Relaxed point defects in Ba3Nb6Si4O26 (P31m)

Each is one defect in a periodic cell, named by the atoms that it adds and removes. Nearby atoms may have rearranged, and its site needn't be the most stable one. Unless it was free, the lattice is the bulk crystal's, which may come from another functional.

Si in place of one O atom (Ba9Nb18O77Si13, charge +6), loosely relaxed in r2SCAN:
117
Lattice="9.0224 0 -7.8255 -4.5112 7.8137 -7.8255 4.5112 7.8137 7.8255" pbc="T T T"
Nb 5.578 5.955 -13.536
Nb 2.332 7.819 -13.523
Nb 5.584 9.703 -13.544
O 5.853 5.49 -11.739
O 1.782 7.804 -11.726
O 5.858 10.173 -11.745
O 3.682 6.402 -10.039
O 6.114 7.828 -10.032
O 3.712 9.16 -9.99
Nb 5.565 5.977 -9.873
Nb 2.323 7.799 -9.866
Nb 5.589 9.722 -9.881
O 7.58 10.171 -9.562
O 4.956 11.655 -9.579
O 5.048 4.003 -9.508
O 7.488 5.382 -9.492
O 0.959 6.254 -9.517
O 0.924 9.253 -9.531
Ba 2.769 4.798 -7.859
O 5.472 6.119 -7.874
O 2.464 7.761 -7.866
Ba 7.997 7.86 -7.896
O 5.585 9.616 -7.895
Ba 2.729 10.912 -7.942
Ba 7.216 3.124 -7.785
Ba -0.893 7.81 -7.812
Ba 7.199 12.48 -7.836
O 5.442 1.441 -6.18
O 3.022 2.384 -6.186
O 0.539 3.84 -6.202
O 9.568 3.838 -6.177
O 5.037 4.015 -6.206
O -1.495 5.448 -6.193
O 7.565 5.506 -6.235
O 0.948 9.298 -6.209
O -1.487 10.2 -6.171
O 7.568 10.194 -6.167
O 5.023 11.674 -6.248
O 9.584 11.829 -6.193
O 5.411 14.231 -6.171
O 0.918 6.427 -6.041
Nb 5.587 5.986 -5.921
Nb 2.367 7.847 -5.916
Nb 5.576 9.716 -5.929
O 3.708 9.267 -5.85
O 3.695 6.44 -5.716
O 6.107 7.853 -5.71
O 8.208 1.4 -5.636
Si 9.019 5.238 -5.575
O -2.912 7.825 -5.641
Si -0.008 10.424 -5.552
Si 9.038 10.45 -5.561
Si 4.51 13.038 -5.555
O 8.199 14.231 -5.623
Si 4.536 2.626 -5.548
Si -0.041 5.235 -5.526
O 9.018 5.317 -3.975
O 5.834 5.505 -4.017
O 5.753 10.212 -4.008
O 0.064 10.445 -3.956
O 9.108 10.388 -3.959
O 4.454 12.99 -3.957
O 1.181 13.514 -3.951
O 1.231 2.206 -3.915
O 4.493 2.634 -3.947
O -0.053 5.134 -3.926
O 11.045 7.818 -3.908
O 2.195 8.076 -3.924
O 5.714 7.901 -2.52
Si 8.973 5.267 -2.368
Si 9.149 10.423 -2.361
Si 4.477 12.968 -2.351
Si 4.502 2.61 -2.341
Si -0.098 5.11 -2.329
O 3.535 6.199 -2.331
Si 0.048 10.392 -2.349
Nb 5.521 5.913 -2.234
Nb 2.198 7.569 -2.158
Nb 5.828 9.756 -2.207
Nb 1.065 1.802 -1.84
O 7.473 5.566 -1.762
Nb 11.431 7.78 -1.809
O 7.619 10.151 -1.76
O 4.896 11.483 -1.753
Nb 1.056 13.763 -1.83
O 3.02 2.396 -1.722
O 0.545 3.791 -1.682
O 5.07 4.016 -1.701
O 0.802 6.363 -1.709
O 9.928 6.404 -1.707
O 1.013 9.214 -1.731
O 9.995 9.234 -1.693
O 0.594 11.79 -1.721
O 3.006 13.234 -1.726
O 3.098 8.052 -0.458
O 5.358 6.537 -0.23
O 5.371 9.243 -0.225
O 0.999 1.706 0.03
Ba 2.687 4.58 -0.047
Ba 8.16 7.795 -0.021
O 11.579 7.786 0.045
Ba 2.672 10.984 -0.027
O 0.962 13.934 0.021
Si 4.555 7.886 0.432
O 5 4.057 1.623
O 7.506 5.479 1.636
O 0.988 6.407 1.604
O 3.757 6.64 1.621
O 0.976 9.268 1.608
O 3.786 9.096 1.734
O 5.938 7.86 1.794
Nb 5.644 5.853 2.114
Nb 5.671 9.857 2.15
Nb 2.207 7.845 2.17
O 3.679 6.357 5.682
O 6.149 7.799 5.678
O 3.702 9.204 5.687

Si in place of one O atom (Ba9Nb18O77Si13, charge +3, atomic moments summing to 0.5 μB), loosely relaxed in r2SCAN:
117
Lattice="9.0224 0 -7.8255 -4.5112 7.8137 -7.8255 4.5112 7.8137 7.8255" pbc="T T T"
Nb 5.605 5.921 -13.552
O 5.824 5.612 -11.758
O 1.852 7.785 -11.771
O 5.459 10.046 -11.766
O 3.608 9.317 -10.312
O 3.726 6.469 -9.988
O 6.188 7.86 -9.99
Nb 5.604 5.956 -9.748
Nb 2.292 7.748 -9.74
Nb 5.767 9.694 -9.703
O 5.08 11.654 -9.729
O 5.05 4.019 -9.588
O 7.558 5.405 -9.587
O 0.889 9.228 -9.576
O 7.585 10.29 -9.588
O 0.933 6.351 -9.541
O 5.631 6.043 -7.866
Ba -0.896 7.778 -7.889
O 2.554 7.925 -7.916
O 5.381 9.583 -7.912
Ba 2.728 10.948 -7.866
Ba 7.22 3.163 -7.849
Ba 2.736 4.664 -7.828
Ba 7.245 12.572 -7.849
Ba 8.203 7.695 -7.734
O 7.524 10.189 -6.256
O 5.439 1.43 -6.161
O 3.042 2.394 -6.21
O 0.563 3.839 -6.229
O 5.073 3.993 -6.198
O -1.481 5.449 -6.182
O 0.93 6.415 -6.234
O 0.935 9.25 -6.211
O 9.95 9.266 -6.197
O 5.083 11.62 -6.215
O 9.533 11.84 -6.179
O 3.022 13.201 -6.175
O 5.402 14.16 -6.201
O -1.443 10.247 -6.124
O 9.579 3.832 -5.977
Nb -3.288 9.688 -6.016
O 7.564 5.423 -5.918
O 9.951 6.374 -5.901
O 3.684 6.426 -5.818
O 6.119 7.822 -5.762
Nb 5.59 5.91 -5.709
Nb 2.342 7.814 -5.704
O -2.876 7.853 -5.729
O 3.696 9.241 -5.716
Nb 5.59 9.679 -5.728
O 8.217 14.295 -5.737
Nb 6.731 15.538 -5.746
Si 0.02 5.226 -5.588
Si 8.99 10.421 -5.581
Si 4.488 12.967 -5.552
Si 4.502 2.612 -5.549
Si 0.082 10.445 -5.548
O 8.126 1.51 -5.413
Si 9.034 5.193 -5.214
O 1.312 2.303 -3.993
O 0.053 5.214 -3.984
O 8.968 10.414 -3.976
O 4.536 12.997 -3.952
Si 8.315 2.257 -3.945
O 4.469 2.636 -3.941
O 5.624 5.56 -3.923
O 1.937 7.811 -3.915
O 11.021 7.999 -3.909
O 5.818 10.095 -3.938
O 0.07 10.44 -3.948
O 1.314 13.399 -3.907
Si 9.045 5.211 -2.641
Si 0.019 5.216 -2.381
Si 9.008 10.43 -2.37
Si 4.478 2.617 -2.329
Si 0.092 10.453 -2.346
Si 4.498 12.986 -2.349
Nb 1.083 1.931 -2.194
O 6.14 7.824 -2.209
O 3.695 6.402 -2.107
O 3.691 9.237 -2.14
O 7.563 5.418 -1.97
Nb 5.589 9.659 -2.01
Nb 5.604 5.939 -1.918
O 9.946 6.399 -1.945
Nb 2.379 7.801 -1.908
Nb 11.383 7.846 -1.936
Nb 1.072 13.827 -1.918
O 3.007 2.415 -1.659
O 0.581 3.843 -1.714
O 5.068 3.981 -1.681
O 0.908 6.393 -1.723
O 0.917 9.247 -1.686
O 9.942 9.283 -1.706
O 7.538 10.218 -1.721
O 5.063 11.625 -1.699
O 0.598 11.833 -1.695
O 3.046 13.267 -1.711
Ba 8.095 7.816 -0.071
O 0.892 1.791 0.008
Ba 2.715 4.791 0.001
O 5.626 6.088 -0.043
O 2.414 7.753 -0.004
O 11.493 7.831 -0.015
O 5.55 9.529 -0.049
Ba 2.707 10.951 -0.011
O 1.012 13.926 -0.03
O 5.082 4.023 1.627
Nb 5.587 9.674 1.913
O 3.718 9.249 2.044
Nb 5.61 5.951 2.129
O 3.727 6.448 2.096
Nb 2.333 7.838 2.117
O 6.168 7.831 2.11
O 3.699 6.431 5.665
O 6.154 7.873 5.675
O 3.719 9.261 5.69

Si in place of one Nb atom (Ba9Nb17O78Si13, charge -1), loosely relaxed in r2SCAN:
117
Lattice="9.0224 0 -7.8255 -4.5112 7.8137 -7.8255 4.5112 7.8137 7.8255" pbc="T T T"
Nb 5.603 5.918 -13.552
Nb 2.333 7.804 -13.561
Nb 5.603 9.69 -13.552
O 5.841 5.55 -11.759
O 1.951 7.804 -11.769
O 5.845 10.057 -11.759
O 3.731 6.385 -9.996
O 6.149 7.8 -10.013
O 3.735 9.218 -10
Nb 5.623 9.665 -9.75
Nb 5.623 5.938 -9.748
Nb 2.411 7.805 -9.703
O 5.099 11.645 -9.551
O 5.099 3.958 -9.548
O 7.641 5.495 -9.514
O 0.95 6.353 -9.544
O 0.954 9.261 -9.543
O 7.644 10.1 -9.516
Ba 7.235 3.077 -7.855
Ba 2.707 4.678 -7.852
O 5.531 6.055 -7.867
O 2.53 7.804 -7.852
Ba 8.146 7.802 -7.857
O 5.531 9.553 -7.87
Ba 2.707 10.926 -7.857
Ba 7.235 12.531 -7.859
Ba -0.916 7.805 -7.849
O 5.443 1.425 -6.206
O 3.031 2.374 -6.187
O 0.582 3.842 -6.179
O 9.576 3.807 -6.185
O 5.055 3.987 -6.189
O -1.464 5.426 -6.196
O 7.519 5.387 -6.168
O 9.917 6.362 -6.193
O 9.915 9.245 -6.194
O -1.464 10.185 -6.196
O 7.518 10.222 -6.177
O 5.061 11.624 -6.19
O 0.579 11.77 -6.182
O 9.576 11.802 -6.19
O 3.031 13.231 -6.188
O 5.442 14.185 -6.209
O 0.936 6.425 -6.123
O 0.934 9.186 -6.126
O -2.88 7.805 -5.762
O 8.221 1.398 -5.744
Nb 5.591 5.921 -5.716
O 3.686 6.396 -5.733
O 6.135 7.805 -5.739
O 3.687 9.217 -5.74
Nb 5.591 9.687 -5.718
O 8.22 14.21 -5.746
Si 4.511 2.59 -5.568
Si 9.006 5.188 -5.553
Si 9.004 10.422 -5.557
Si 4.512 13.019 -5.569
Si 0.01 5.222 -5.546
Nb 2.343 7.807 -5.547
Si 0.011 10.389 -5.547
O 4.526 2.579 -3.962
O 8.993 5.176 -3.953
O 11.019 7.805 -4.017
O 8.986 10.438 -3.957
O 4.525 13.032 -3.963
O 1.287 2.265 -3.933
O 0.01 5.237 -3.943
O 5.738 5.585 -3.911
O 5.735 10.025 -3.914
O 0.017 10.373 -3.944
O 1.289 13.345 -3.933
O 2.143 7.811 -3.717
Si 4.505 2.589 -2.352
Si 4.505 13.022 -2.353
Si 8.968 5.196 -2.343
Si 0.104 5.31 -2.336
Si 0.104 10.302 -2.336
Si 8.966 10.411 -2.347
O 6.151 7.805 -2.18
O 3.602 6.552 -2.033
Nb 11.351 7.805 -2.015
O 3.604 9.057 -2.03
Nb 1.043 1.868 -1.943
Nb 5.429 6.006 -1.919
Si 2.315 7.808 -1.881
Nb 5.432 9.604 -1.92
Nb 1.044 13.745 -1.942
O 9.892 6.393 -1.753
O 1.039 6.517 -1.782
O 1.053 9.109 -1.775
O 9.883 9.207 -1.763
O 3.039 2.317 -1.731
O 0.649 3.905 -1.721
O 4.979 4.007 -1.732
O 7.492 5.371 -1.72
O 7.49 10.238 -1.724
O 4.984 11.607 -1.733
O 0.634 11.711 -1.718
O 3.037 13.29 -1.732
O 0.988 1.771 -0.05
O 2.428 7.804 -0.106
Ba 8.058 7.803 -0.06
O 11.521 7.808 -0.1
O 0.989 13.843 -0.05
Ba 2.705 4.725 -0.029
O 5.521 6.063 -0.023
O 5.523 9.551 -0.023
Ba 2.711 10.891 -0.03
Nb 2.342 7.804 1.924
O 3.698 9.231 2.047
Nb 5.589 5.919 2.095
O 3.699 6.378 2.051
O 6.124 7.806 2.118
Nb 5.589 9.691 2.093
O 3.667 6.349 5.637
O 3.667 9.264 5.639
O 6.078 7.806 5.654
